Relaxed structures: Fd-3m SrPd2(110) on Fm-3m Rh2P(110)

1 cell of SrPd2(110) on 2 of Rh2P(110), with [1-10] along [001]; the film is strained by −0.7% and −0.7% in the plane and +0.9% along its normal. The learned potential PET-MAD placed the film on the substrate, for up to three pairs of terminations. DFT then relaxed up to 6 Å on each side of the interface, with the rest of the substrate held and the rest of the film rigid, and the same atoms of each slab alone.

The interface (12 P, 20 Pd, 24 Rh and 10 Sr atoms), relaxed in r2SCAN+rVV10:
66
Lattice="0 5.498 0 -7.7754 0 0 0 0 38.4" pbc="T T F"
Rh -3.888 1.377 7.267
Rh 0 1.377 7.267
P -5.83 2.751 7.293
P -1.942 2.751 7.293
Rh -3.887 4.121 7.267
Rh 0 4.121 7.267
P -3.888 0.001 9.135
P 0 0.001 9.135
Rh -5.831 1.369 9.179
Rh -1.944 1.369 9.179
Rh -5.832 4.13 9.179
Rh -1.944 4.13 9.179
Rh -3.888 1.372 11.09
Rh 0 1.372 11.09
P -5.831 2.75 11.098
P -1.944 2.75 11.098
Rh -3.887 4.125 11.09
Rh 0 4.125 11.09
P -7.774 0.001 13.032
P -3.889 0.001 13.013
Rh -5.835 1.379 13.031
Rh -1.939 1.379 13.043
Rh -5.835 4.121 13.031
Rh -1.939 4.12 13.043
Rh -3.903 1.397 14.944
Rh -3.903 4.103 14.944
Rh -7.757 1.385 14.973
P -5.838 2.75 15.04
P -1.931 2.75 15.015
Rh -7.756 4.116 14.973
P -3.904 0.001 16.689
P -7.76 0.002 16.828
Rh -1.926 1.352 16.919
Rh -1.927 4.152 16.918
Rh -5.857 1.385 16.991
Rh -5.855 4.117 16.991
Pd -0.023 2.755 18.497
Pd -3.905 0.008 18.849
Sr -3.115 2.756 19.552
Sr -0.886 0.007 19.808
Pd -5.926 1.39 19.963
Pd -5.926 4.122 19.963
Pd -0.125 2.756 21.293
Pd -3.983 0.008 21.442
Sr -4.886 2.757 22.637
Sr -6.907 0.008 22.708
Pd -2.014 1.386 22.702
Pd -2.014 4.128 22.702
Pd -3.956 0.008 24.106
Pd -0.069 2.757 24.105
Sr -1.034 0.01 25.506
Pd -5.899 1.383 25.503
Sr -2.992 2.756 25.505
Pd -5.9 4.131 25.504
Pd -3.92 0.007 26.883
Pd -0.102 2.757 26.883
Sr -6.888 0.008 28.211
Sr -4.915 2.757 28.211
Pd -2.011 1.384 28.326
Pd -2.011 4.134 28.325
Pd -3.834 0.008 29.765
Pd -0.184 2.757 29.758
Pd -5.897 1.383 30.809
Pd -5.899 4.133 30.809
Sr -0.747 0.013 31.206
Sr -3.279 2.762 31.205

The strained slab of Fd-3m SrPd2(110) alone (20 Pd and 10 Sr atoms), relaxed in r2SCAN+rVV10:
30
Lattice="0 5.498 0 -7.7754 0 0 0 0 25.6" pbc="T T F"
Pd -0.055 2.757 6.55
Pd -3.984 0.008 6.551
Sr -0.891 0.008 7.439
Sr -3.147 2.756 7.447
Pd -5.908 1.383 7.923
Pd -5.908 4.132 7.923
Pd -3.895 0.009 9.195
Pd -0.148 2.758 9.194
Sr -6.926 0.009 10.516
Sr -4.894 2.758 10.517
Pd -2.022 1.384 10.558
Pd -2.021 4.133 10.559
Pd -3.966 0.009 11.935
Pd -0.079 2.758 11.934
Sr -1.044 0.011 13.335
Pd -5.909 1.384 13.332
Sr -3.002 2.758 13.334
Pd -5.91 4.133 13.333
Pd -3.93 0.009 14.712
Pd -0.112 2.758 14.712
Sr -6.898 0.01 16.04
Sr -4.925 2.759 16.04
Pd -2.021 1.385 16.155
Pd -2.021 4.135 16.154
Pd -3.844 0.009 17.594
Pd -0.194 2.759 17.588
Pd -5.907 1.384 18.639
Pd -5.909 4.135 18.639
Sr -0.757 0.014 19.035
Sr -3.289 2.763 19.035

The interface (12 P, 20 Pd, 24 Rh and 10 Sr atoms), relaxed in r2SCAN+rVV10:
66
Lattice="0 5.498 0 -7.7754 0 0 0 0 38.4" pbc="T T F"
Rh -3.888 1.377 6.923
Rh 0 1.377 6.923
P -5.83 2.751 6.949
P -1.942 2.751 6.949
Rh -3.887 4.121 6.924
Rh 0 4.121 6.924
P -3.888 0.001 8.791
P 0 0.001 8.791
Rh -5.831 1.369 8.835
Rh -1.944 1.369 8.835
Rh -5.832 4.13 8.836
Rh -1.944 4.13 8.836
Rh -3.888 1.372 10.746
Rh 0 1.372 10.746
Rh -3.887 4.125 10.746
Rh 0 4.125 10.746
P -5.831 2.75 10.754
P -1.944 2.75 10.754
P -7.768 0.001 12.698
P -3.894 0 12.679
Rh -5.841 1.379 12.685
Rh -1.934 1.376 12.699
Rh -5.841 4.12 12.685
Rh -1.934 4.124 12.7
Rh -7.746 1.372 14.646
Rh -3.918 1.391 14.603
P -1.927 2.749 14.615
Rh -7.745 4.127 14.646
Rh -3.918 4.108 14.603
P -5.849 2.749 14.685
P -3.923 0 16.439
Rh -1.95 1.333 16.493
Rh -1.95 4.166 16.493
P -7.761 0.001 16.568
Rh -5.83 1.371 16.641
Rh -5.83 4.129 16.641
Pd -3.76 2.75 17.95
Sr -0.365 2.75 18.698
Sr -2.693 0.001 19.307
Pd -5.561 1.346 19.38
Pd -5.561 4.155 19.38
Pd -7.527 0.002 20.682
Pd -3.601 2.751 20.673
Pd -1.696 1.381 22.027
Sr -6.653 2.751 21.976
Pd -1.696 4.122 22.027
Sr -4.619 0.003 22.092
Pd -7.553 0.003 23.448
Pd -3.657 2.751 23.427
Sr -2.689 0.002 24.815
Pd -5.596 1.377 24.814
Sr -0.73 2.753 24.816
Pd -5.595 4.127 24.813
Pd -7.539 0.002 26.211
Pd -3.652 2.752 26.21
Sr -4.607 0.004 27.574
Pd -1.697 1.375 27.616
Sr -6.608 2.752 27.581
Pd -1.697 4.13 27.618
Pd -3.607 2.751 28.923
Pd -7.635 0.004 29.054
Pd -5.624 1.37 30.189
Pd -5.625 4.135 30.191
Sr -2.921 0.004 30.614
Sr -0.505 2.755 30.626
Pd -3.645 2.752 31.548

The strained slab of Fd-3m SrPd2(110) alone (20 Pd and 10 Sr atoms), relaxed in r2SCAN+rVV10:
30
Lattice="0 5.498 0 -7.7754 0 0 0 0 26.88" pbc="T T F"
Pd -3.601 2.757 6.696
Sr -0.511 2.757 7.62
Sr -2.887 0.008 7.66
Pd -5.604 1.376 8.056
Pd -5.604 4.137 8.057
Pd -7.636 0.007 9.206
Pd -3.592 2.756 9.32
Pd -1.701 1.379 10.631
Pd -1.701 4.131 10.631
Sr -4.604 0.006 10.667
Sr -6.608 2.755 10.654
Pd -7.548 0.005 12.038
Pd -3.644 2.754 12.054
Sr -2.686 0.003 13.428
Pd -5.593 1.378 13.428
Sr -0.727 2.755 13.429
Pd -5.592 4.128 13.427
Pd -7.537 0.003 14.824
Pd -3.65 2.753 14.824
Sr -4.604 0.005 16.188
Pd -1.694 1.377 16.23
Sr -6.605 2.753 16.195
Pd -1.694 4.131 16.231
Pd -3.604 2.752 17.537
Pd -7.632 0.005 17.668
Pd -5.621 1.371 18.802
Pd -5.622 4.137 18.804
Sr -2.918 0.005 19.227
Sr -0.502 2.756 19.24
Pd -3.642 2.754 20.161

The interface (12 P, 20 Pd, 24 Rh and 10 Sr atoms), relaxed in r2SCAN+rVV10:
66
Lattice="0 5.498 0 -7.7754 0 0 0 0 38.4" pbc="T T F"
Rh -3.888 1.377 7.126
Rh 0 1.377 7.126
Rh -3.887 4.121 7.126
Rh 0 4.121 7.126
P -5.83 2.751 7.152
P -1.942 2.751 7.152
P -3.888 0.001 8.994
P 0 0.001 8.994
Rh -5.831 1.369 9.038
Rh -1.944 1.369 9.038
Rh -5.832 4.13 9.038
Rh -1.944 4.13 9.038
Rh -3.888 1.372 10.949
Rh 0 1.372 10.949
Rh -3.887 4.125 10.949
Rh 0 4.125 10.949
P -5.831 2.75 10.956
P -1.944 2.75 10.956
P -7.773 0.002 12.905
P -3.89 0.002 12.892
Rh -5.834 1.38 12.898
Rh -1.942 1.377 12.887
Rh -5.833 4.12 12.902
Rh -1.943 4.128 12.883
Rh -3.877 1.388 14.814
Rh -0.012 1.38 14.845
P -1.929 2.756 14.816
Rh -3.87 4.115 14.817
Rh -0.02 4.131 14.844
P -5.848 2.751 14.859
P -3.88 0.003 16.67
Rh -5.815 1.338 16.729
Rh -5.823 4.174 16.711
P -0.045 0.014 16.814
Rh -1.972 1.408 16.779
Rh -1.968 4.107 16.799
Pd -7.61 1.467 18.818
Pd -7.593 4.149 18.834
Sr -4.497 2.794 18.86
Sr -2.524 0.053 19.368
Pd -5.635 0.065 20.361
Pd -1.601 2.812 20.455
Sr -6.473 2.813 21.724
Pd -3.632 1.449 21.805
Pd -3.634 4.174 21.806
Sr -0.602 0.066 21.887
Pd -5.559 0.065 23.174
Pd -1.657 2.815 23.186
Sr -2.632 0.067 24.576
Pd -7.497 1.441 24.573
Sr -4.591 2.814 24.575
Pd -7.499 4.189 24.574
Pd -5.555 0.066 25.97
Pd -1.667 2.814 25.971
Sr -0.746 0.067 27.368
Pd -3.61 1.441 27.357
Sr -6.482 2.816 27.367
Pd -3.611 4.19 27.358
Pd -5.497 0.065 28.699
Pd -1.721 2.815 28.7
Pd -7.499 1.44 29.948
Pd -7.497 4.19 29.948
Sr -2.456 0.067 30.494
Sr -4.766 2.815 30.49
Pd -5.597 0.065 31.339
Pd -1.623 2.815 31.341

The strained slab of Fd-3m SrPd2(110) alone (20 Pd and 10 Sr atoms), relaxed in r2SCAN+rVV10:
30
Lattice="0 5.498 0 -7.7754 0 0 0 0 25.6" pbc="T T F"
Sr -2.371 0.074 6.58
Sr -4.871 2.823 6.578
Pd -7.507 1.447 6.961
Pd -7.508 4.196 6.961
Pd -5.436 0.072 8.018
Pd -1.803 2.821 8.02
Pd -3.62 1.446 9.444
Pd -3.62 4.195 9.444
Sr -0.723 0.072 9.549
Sr -6.518 2.821 9.548
Pd -5.552 0.071 10.862
Pd -1.688 2.821 10.864
Sr -2.642 0.073 12.269
Pd -7.507 1.446 12.267
Sr -4.6 2.82 12.269
Pd -7.508 4.195 12.268
Pd -5.564 0.071 13.664
Pd -1.676 2.82 13.664
Sr -0.755 0.072 15.061
Pd -3.62 1.447 15.051
Sr -6.492 2.822 15.06
Pd -3.62 4.196 15.051
Pd -5.507 0.071 16.393
Pd -1.73 2.821 16.393
Pd -7.508 1.446 17.642
Pd -7.507 4.196 17.641
Sr -2.465 0.073 18.188
Sr -4.776 2.821 18.183
Pd -5.606 0.071 19.032
Pd -1.632 2.821 19.034
